Relaxed surfaces of Ca2Tc3O8 (C2/m)

Miller indices refer to the conventional cell with roughly a = 11.2 Å, b = 6.1 Å, c = 5.2 Å, beta = 109.7°. A slab's termination, or an adsorbate's site, needn't be the most stable one. Unless it was free, the lattice is the bulk crystal's, which may come from another functional.

A (110) slab (8 Ca, 32 O and 12 Tc atoms), relaxed in r2SCAN:
52
Lattice="5.261 0 0 2.092 6.1115 0 0 0 34.2074" pbc="T T F"
O 4.279 3.001 7.535
O 3.446 5.835 7.587
Ca 2.408 1.799 8.045
Tc 4.761 4.564 8.28
O 1.408 3.81 8.718
O 3.889 0.174 8.989
Tc 2.538 5.396 9.35
O 1.465 0.92 10.053
O 4.247 4.52 10.158
Ca 5.85 2.883 10.816
Tc 3.117 0.146 10.939
O 6.834 5.111 11.126
O 3.888 1.886 11.371
O 4.479 5.725 12.679
O 1.51 2.481 12.833
Tc 3.151 1.35 13.113
Ca 2.536 4.649 13.166
O 4.797 0.504 13.901
O 4.013 3.029 14.074
Tc 5.78 2.144 14.562
O 2.293 1.266 15.043
O 1.513 3.781 15.204
Ca 5.841 5.739 15.911
Tc 3.152 2.936 16.011
O 4.789 1.798 16.285
O 3.914 4.673 16.494
O 2.39 2.38 17.725
O 6.777 5.255 17.935
Tc 3.153 4.118 18.209
Ca 0.464 1.314 18.309
O 4.792 3.272 19.016
O 4.012 5.788 19.177
Tc 5.786 4.909 19.658
O 2.292 4.024 20.146
O 4.677 0.438 20.319
Ca 3.769 2.404 21.054
Tc 3.154 5.704 21.107
O 4.795 4.573 21.387
O 1.826 1.328 21.541
O 2.417 5.168 22.849
O 4.732 1.943 23.093
Tc 1.096 0.796 23.281
Ca 5.716 4.17 23.404
O 2.059 2.533 24.062
O 2.748 0.022 24.167
Tc 3.768 1.658 24.871
O 0.325 0.768 25.231
O 4.898 3.244 25.502
Tc 1.545 2.489 25.94
Ca 3.898 5.255 26.175
O 2.86 1.219 26.633
O 2.026 4.053 26.684

A (31-1) slab (16 Ca, 64 O and 24 Tc atoms), relaxed in r2SCAN:
104
Lattice="10.4419 0 0 -1.3346 10.3264 0 0 0 26.6632" pbc="T T F"
O 8.799 0.554 7.533
O 2.91 5.717 7.533
O 0.499 4.049 7.832
O 5.052 9.212 7.832
O 6.944 2.685 8.117
O 1.056 7.849 8.117
Tc 7.006 0.621 8.257
Tc 1.118 5.784 8.257
O 4.984 1.1 8.434
O 9.538 6.263 8.434
Ca 8.771 4.011 8.615
Ca 2.883 9.174 8.615
Ca 1.28 2.233 8.879
Tc 5.186 2.952 8.896
Ca 5.834 7.397 8.879
Tc -0.703 8.115 8.896
O 5.306 5.079 9.133
O -0.582 10.242 9.133
O 3.224 3.37 9.31
O 7.778 8.533 9.31
Tc 9.111 0.237 9.4
Tc 3.223 5.4 9.4
O 9.549 2.195 9.818
O 3.661 7.358 9.818
O 7.26 0.28 10.121
O 1.372 5.443 10.121
O 7.827 4.816 10.536
O 1.939 9.979 10.536
O 5.447 2.972 10.8
O -0.441 8.135 10.8
Tc 5.96 4.915 11.13
Tc 0.072 10.078 11.131
O 1.385 1.747 11.225
O 5.939 6.911 11.225
O 9.802 0.083 11.422
O 3.914 5.246 11.422
Ca 3.193 3.031 11.735
Ca 7.747 8.194 11.735
Tc 9.904 2.075 11.797
Tc 4.016 7.238 11.797
Ca 6.192 1.116 11.925
Ca 0.304 6.279 11.926
O -0.359 4.058 12.214
O 4.195 9.221 12.214
O 8.001 2.439 12.371
Tc 8.024 4.456 12.45
O 2.113 7.602 12.371
Tc 2.136 9.619 12.45
O 3.969 1.195 12.864
O 8.522 6.358 12.864
O 6.165 4.529 13.044
O 0.277 9.692 13.044
O 2.171 3.789 13.619
O 6.724 8.952 13.619
O -0.187 1.96 13.799
O 4.367 7.123 13.799
Tc 0.312 3.862 14.214
Tc 4.865 9.025 14.214
O 6.223 0.715 14.292
O 0.334 5.878 14.292
O 8.695 4.259 14.449
O 2.806 9.422 14.449
Ca 8.032 2.039 14.738
Ca 2.143 7.202 14.738
Ca 0.588 0.124 14.928
Tc 4.32 1.08 14.867
Ca 5.142 5.287 14.928
Tc 8.873 6.243 14.867
O 4.422 3.072 15.241
O 8.975 8.235 15.241
O 2.397 1.407 15.438
O 6.95 6.57 15.438
Tc 2.375 3.403 15.533
Tc 6.929 8.566 15.533
O 8.777 0.182 15.863
O 2.889 5.346 15.863
O 0.509 3.502 16.127
O 5.062 8.665 16.127
O 6.964 2.874 16.542
O 1.076 8.038 16.542
O 4.674 0.959 16.845
O 9.228 6.122 16.845
Tc 5.113 2.917 17.263
Tc -0.775 8.08 17.263
O 5.111 4.947 17.353
O -0.777 10.111 17.353
O 3.029 3.239 17.53
O 7.583 8.402 17.53
Tc 9.038 0.202 17.767
Ca 2.501 0.921 17.784
Tc 3.15 5.366 17.767
Ca 7.055 6.084 17.784
Ca -0.435 4.307 18.048
Ca 4.118 9.47 18.048
O 9.24 2.055 18.229
O 3.352 7.218 18.229
Tc 7.218 2.534 18.407
Tc 1.329 7.697 18.407
O 7.28 0.469 18.546
O 1.391 5.632 18.546
O 7.837 4.268 18.832
O 1.949 9.431 18.832
O 5.425 2.6 19.13
O -0.463 7.764 19.13

A (22-1) slab (20 Ca, 80 O and 30 Tc atoms), relaxed in r2SCAN:
130
Lattice="10.4122 0 0 -0.5552 12.9062 0 0 0 26.2263" pbc="T T F"
Ca 5.675 6.133 7.607
Ca 5.397 12.587 7.607
O 6.275 1.922 7.688
O 9.147 3.946 7.705
O 5.998 8.375 7.688
O 8.869 10.399 7.704
O 3.951 0.583 7.927
O 3.673 7.036 7.927
O 1.013 5.502 7.979
O 0.735 11.955 7.979
O 2.678 2.676 8.43
O 2.401 9.13 8.43
Tc 2.085 0.8 8.456
Tc 9.52 5.48 8.533
Tc 1.807 7.253 8.456
Tc 9.242 11.933 8.533
Tc 4.655 2.394 8.556
Tc 4.377 8.847 8.556
O 4.97 4.335 8.677
O 7.631 6.117 8.679
O 4.693 10.788 8.677
O 7.353 12.57 8.679
Ca 8.315 2.087 8.77
Ca 8.037 8.54 8.77
O 0.078 1.071 8.93
O -0.199 7.524 8.931
Ca 1.761 4.204 9.808
Ca 1.483 10.657 9.808
O 7.406 3.567 10.249
O 7.128 10.02 10.249
O 2.242 0.199 10.264
O 5.193 1.766 10.277
O 1.965 6.652 10.264
O 4.915 8.219 10.277
O 10.046 5.239 10.399
O 9.769 11.692 10.399
Tc 5.418 3.717 10.492
Tc 5.141 10.17 10.492
Tc 8.027 5.471 10.569
Tc 7.749 11.924 10.569
Tc 0.412 0.783 10.964
O 8.844 0.913 11.021
Tc 0.135 7.236 10.964
O 8.567 7.366 11.021
O 6.055 5.61 11.139
O 5.777 12.063 11.139
O 0.751 2.682 11.222
O 3.581 4.219 11.191
O 0.473 9.135 11.223
O 3.303 10.672 11.191
Ca 4.193 0.13 11.445
Ca 3.916 6.583 11.445
Ca 7.863 2.455 12.366
Ca 7.585 8.909 12.366
O 8.168 4.851 12.502
O 7.891 11.304 12.502
O 5.697 3.399 12.559
O 5.42 9.852 12.559
O 0.835 0.062 12.732
O 3.137 1.729 12.746
O 0.558 6.515 12.732
O 2.859 8.182 12.746
Tc 1.142 1.96 13.009
Tc 0.864 8.413 13.009
Tc 3.746 3.621 13.113
Tc 3.468 10.074 13.113
Tc 6.35 5.282 13.218
Tc 6.072 11.735 13.218
O 6.933 0.727 13.494
O 4.354 5.513 13.48
O 6.656 7.18 13.494
O 4.077 11.966 13.48
O 9.735 2.391 13.724
O 1.794 3.843 13.667
O 9.457 8.844 13.724
O 1.516 10.296 13.667
Ca 10.04 4.787 13.86
Ca 9.763 11.24 13.86
Ca 3.575 0.659 14.781
Ca 3.298 7.112 14.781
O 3.91 3.023 15.035
O 6.741 4.56 15.004
O 3.633 9.476 15.035
O 6.463 11.013 15.004
O 1.436 1.632 15.088
O 1.159 8.085 15.088
O 9.06 6.329 15.205
O 8.782 12.782 15.205
Tc 7.356 0.006 15.262
Tc 7.079 6.459 15.262
Tc 9.877 1.771 15.657
Tc 2.073 3.525 15.734
Tc 9.599 8.224 15.657
Tc 1.796 9.978 15.734
O 7.857 2.003 15.828
O 7.58 8.456 15.828
O 2.298 5.476 15.949
O 2.021 11.929 15.949
O 5.527 0.59 15.962
O 0.085 3.675 15.977
O 5.249 7.043 15.962
O -0.192 10.128 15.978
Ca 5.731 3.039 16.419
Ca 5.453 9.492 16.418
O 7.413 6.171 17.296
O 7.135 12.624 17.296
O 10.273 1.125 17.547
O 2.521 2.907 17.55
Ca 9.589 5.155 17.457
O 9.995 7.578 17.547
O 2.243 9.36 17.55
Ca 9.311 11.608 17.457
Tc 8.384 1.762 17.693
Tc 2.836 4.848 17.67
Tc 8.106 8.215 17.693
Tc 2.559 11.301 17.671
O 4.813 4.566 17.796
Tc 5.407 6.442 17.77
O 4.535 11.019 17.796
Tc 5.129 12.895 17.77
O 6.478 1.74 18.247
O 6.201 8.193 18.247
O 3.818 0.206 18.299
O 3.54 6.659 18.299
O 8.757 3.296 18.521
O 1.216 5.32 18.539
O 8.479 9.749 18.522
O 0.938 11.774 18.538
Ca 1.817 1.109 18.619
Ca 1.539 7.562 18.619

A (42-1) slab (24 Ca, 96 O and 36 Tc atoms), relaxed in r2SCAN:
156
Lattice="12.5978 0 0 4.9013 12.8668 0 0 0 27.4096" pbc="T T F"
O 11.761 7.058 6.817
O 9.197 0.579 7.235
O 14.061 6.069 7.645
O 14.28 10.359 7.64
O 16.731 12.318 7.611
O 12.334 3.657 7.715
O 10.178 5.099 7.791
O 9.748 8.972 7.766
Tc 10.083 7.046 7.884
Ca 12.282 9.117 7.929
Tc 14.927 12.063 7.859
Tc 12.189 5.524 7.952
Ca 10.131 2.903 8.066
Ca 13.401 2.425 9.213
Ca 15.615 8.867 9.195
O 5.964 4.832 9.415
Tc 13.919 6.05 9.53
O 7.168 9.104 9.49
O 8.471 11.243 9.462
O 11.222 1.579 9.636
O 4.585 2.676 9.635
O 8.464 3.345 9.563
O 13.502 8.09 9.624
O 11.133 10.101 9.637
Tc 16.584 12.463 9.592
O 1.09 0.087 9.746
O 6.737 1.052 9.687
O 3.41 6.566 9.72
O 9.221 7.347 9.673
Tc 9.256 9.404 9.659
O 2.091 4.198 9.794
Tc 4.088 4.537 9.829
O 4.539 10.521 9.775
Tc 6.584 10.876 9.786
O 14.679 11.908 9.765
Tc 6.582 2.913 9.926
O 12.144 5.302 9.928
Ca 4.616 0.318 10.091
Ca 7.045 6.759 10.102
Ca 12.801 12.519 11.06
Ca 10.376 6.06 11.16
Tc 8.381 3.408 11.518
O 15.448 8.659 11.516
Tc 10.827 9.908 11.534
O 3.07 0.918 11.644
O 13.063 2.18 11.563
O 14.145 6.394 11.643
O 5.468 7.359 11.6
O 16.663 12.775 11.631
Tc 11.056 1.833 11.654
O 10.441 3.759 11.725
O 3.862 4.798 11.72
O 8.075 5.395 11.666
Tc 13.439 8.297 11.652
O 8.965 9.374 11.676
O 6.365 11.199 11.675
O 10.531 11.895 11.709
Tc 1.215 0.348 11.837
O 9.073 1.502 11.755
O 6.496 2.907 11.826
Tc 3.589 6.816 11.798
O 11.464 7.992 11.777
O 12.907 10.256 11.778
Ca 14.146 4.107 12.163
Ca 4.043 10.475 12.187
Ca 7.416 9.853 13.243
Ca 4.871 3.464 13.306
O 9.982 5.903 13.546
Tc 2.898 0.808 13.587
O 8.584 3.665 13.606
O 12.498 4.611 13.627
Tc 5.332 7.224 13.557
O 11.015 10.141 13.648
O 14.981 11.002 13.65
O 12.448 12.354 13.559
O 10.936 2.038 13.657
O 2.601 2.802 13.748
Tc 7.983 5.615 13.686
O 13.338 8.491 13.666
O 5.1 9.216 13.738
Tc 10.454 12.091 13.719
O 1.039 0.229 13.778
O 4.953 1.175 13.799
Tc 10.638 4.032 13.818
O 5.989 5.353 13.846
O 3.457 6.704 13.755
O 7.422 7.566 13.756
Tc 13.106 10.483 13.848
O 8.456 11.804 13.859
Ca 8.665 1.376 14.099
Ca 11.022 7.854 14.161
Ca 11.988 0.734 15.242
Ca 14.395 7.232 15.218
O 7.041 1.932 15.579
O 4.464 3.338 15.649
Tc 12.321 4.492 15.568
O 5.531 7.451 15.627
O 6.974 9.715 15.627
Tc 14.848 10.891 15.607
O 9.674 0.042 15.685
O 3.096 1.081 15.68
O 7.906 5.812 15.696
O 12.073 6.509 15.729
O 9.474 8.332 15.728
O 10.362 12.311 15.739
O 13.072 2.661 15.841
Tc 2.481 3.007 15.751
O 10.467 3.921 15.761
O 14.373 4.932 15.773
Tc 4.998 9.41 15.752
O 12.969 10.348 15.805
O 16.889 11.313 15.761
Tc 5.156 1.432 15.886
Tc 7.611 7.799 15.87
O 15.587 9.048 15.889
Ca 8.061 11.647 16.245
Ca 5.637 5.188 16.344
Ca 8.92 4.523 17.314
Ca 11.391 10.948 17.303
Tc 6.955 1.927 17.479
O 6.292 12.406 17.475
Tc 9.448 0.303 17.575
O 11.445 0.642 17.611
O 3.76 5.799 17.64
Tc 11.854 6.831 17.619
O 13.899 7.186 17.63
O 6.799 3.788 17.718
O 12.448 4.754 17.659
Tc 9.183 8.302 17.744
O 9.214 10.358 17.732
O 15.027 11.141 17.685
O 5.073 1.495 17.842
O 8.951 2.165 17.77
O 2.315 3.261 17.768
Tc 14.453 5.243 17.813
O 7.305 7.608 17.767
O 4.935 9.617 17.78
O 9.967 6.463 17.944
O 11.27 8.603 17.916
Tc 4.518 11.657 17.874
O 7.573 0.008 17.989
Ca 12.734 2.415 18.192
Ca 15.421 8.841 18.21
Ca 3.406 1.938 19.338
Tc 3.512 5.644 19.545
Ca 6.157 8.592 19.475
Tc 8.355 10.662 19.522
Tc 6.249 12.184 19.451
O 8.687 8.737 19.638
O 8.261 12.609 19.609
O 1.203 1.183 19.689
O 14.306 5.389 19.794
O 4.159 7.348 19.765
O 16.975 11.637 19.759
O 4.342 4.26 20.168
O 6.677 10.653 20.589
